Relaxed structures: Ta4V3

One point defect at a time was put into Ta4V3: V vacancy; Ta-on-V antisite; V-on-Ta antisite (14-fold site). The perfect cell has 28 atoms. Its lattice was held, and the atoms relaxed.

A neutral V vacancy in Ta4V3 (P6/mmm), 28-atom cell, relaxed in r2SCAN (doubtful: the result may have an error that comes from the set-up or the analysis):
{"group": "Fmmm", "cell": {"a": 9.937, "b": 10.583, "c": 17.212}, "sites": [["Ta", "16j", 0.25, 0.25, 0.1666], ["Ta", "16m", 0, 0.1281, 0.2501], ["Ta", "16m", 0, 0.2359, 0.4166], ["Ta", "16o", 0.2429, 0.1286, 0], ["V", "4b", 0, 0, 0.5], ["V", "8d", 0.25, 0, 0.25], ["V", "16n", 0.1163, 0, 0.1228], ["V", "16n", 0.1308, 0, 0.3756]]}

A neutral V vacancy in Ta4V3 (P6/mmm), 28-atom cell, relaxed in PBEsol (doubtful: the result may have an error that comes from the set-up or the analysis):
{"group": "Fmmm", "cell": {"a": 9.843, "b": 10.565, "c": 17.048}, "sites": [["Ta", "16j", 0.25, 0.25, 0.1665], ["Ta", "16m", 0, 0.1282, 0.2497], ["Ta", "16m", 0, 0.2363, 0.4167], ["Ta", "16o", 0.2429, 0.1286, 0], ["V", "4b", 0, 0, 0.5], ["V", "8d", 0.25, 0, 0.25], ["V", "16n", 0.1153, 0, 0.122], ["V", "16n", 0.1307, 0, 0.3752]]}

A neutral Ta-on-V antisite in Ta4V3 (P6/mmm), 28-atom cell, relaxed in r2SCAN (doubtful: the result may have an error that comes from the set-up or the analysis):
{"group": "Fmmm", "cell": {"a": 9.937, "b": 10.583, "c": 17.212}, "sites": [["Ta", "4a", 0, 0, 0], ["Ta", "16j", 0.25, 0.25, 0.1669], ["Ta", "16m", 0, 0.1288, 0.2495], ["Ta", "16m", 0, 0.2481, 0.4159], ["Ta", "16o", 0.2454, 0.1291, 0.5], ["V", "4b", 0, 0, 0.5], ["V", "8d", 0.25, 0, 0.25], ["V", "16n", 0.1228, 0, 0.3745], ["V", "16n", 0.13, 0, 0.1276]]}

A neutral Ta-on-V antisite in Ta4V3 (P6/mmm), 28-atom cell, relaxed in PBEsol (doubtful: the result may have an error that comes from the set-up or the analysis):
{"group": "Fmmm", "cell": {"a": 9.843, "b": 10.565, "c": 17.048}, "sites": [["Ta", "4a", 0, 0, 0], ["Ta", "16j", 0.25, 0.25, 0.167], ["Ta", "16m", 0, 0.1289, 0.2497], ["Ta", "16m", 0, 0.2482, 0.4159], ["Ta", "16o", 0.2452, 0.1293, 0.5], ["V", "4b", 0, 0, 0.5], ["V", "8d", 0.25, 0, 0.25], ["V", "16n", 0.123, 0, 0.3745], ["V", "16n", 0.1301, 0, 0.1278]]}

A neutral V-on-Ta antisite (14-fold site) in Ta4V3 (P6/mmm), 28-atom cell, relaxed in r2SCAN:
{"group": "Fmm2", "cell": {"a": 9.937, "b": 17.212, "c": 10.583}, "sites": [["Ta", "4a", 0, 0, 0.1149], ["Ta", "4a", 0, 0, 0.3774], ["Ta", "4a", 0, 0, 0.6236], ["Ta", "8b", 0.25, 0.25, 0.122], ["Ta", "8b", 0.25, 0.25, 0.3785], ["Ta", "8c", 0, 0.1662, 0.0006], ["Ta", "8c", 0, 0.1664, 0.4999], ["Ta", "16e", 0.2497, 0.0829, 0.0001], ["V", "4a", 0, 0, 0.8761], ["V", "8c", 0, 0.2498, 0.7502], ["V", "8d", 0.248, 0, 0.7507], ["V", "16e", 0.1237, 0.1234, 0.7518], ["V", "16e", 0.125, 0.1243, 0.2492]]}

A neutral V-on-Ta antisite (14-fold site) in Ta4V3 (P6/mmm), 28-atom cell, relaxed in PBEsol:
{"group": "Fmm2", "cell": {"a": 9.843, "b": 17.048, "c": 10.565}, "sites": [["Ta", "4a", 0, 0, 0.1147], ["Ta", "4a", 0, 0, 0.3775], ["Ta", "4a", 0, 0, 0.6235], ["Ta", "8b", 0.25, 0.25, 0.1219], ["Ta", "8b", 0.25, 0.25, 0.3786], ["Ta", "8c", 0, 0.1661, 0.0003], ["Ta", "8c", 0, 0.1664, 0.5], ["Ta", "16e", 0.2496, 0.0829, 0], ["V", "4a", 0, 0, 0.8765], ["V", "8c", 0, 0.2498, 0.7502], ["V", "8d", 0.2479, 0, 0.7508], ["V", "16e", 0.1237, 0.1233, 0.7518], ["V", "16e", 0.125, 0.1243, 0.2493]]}
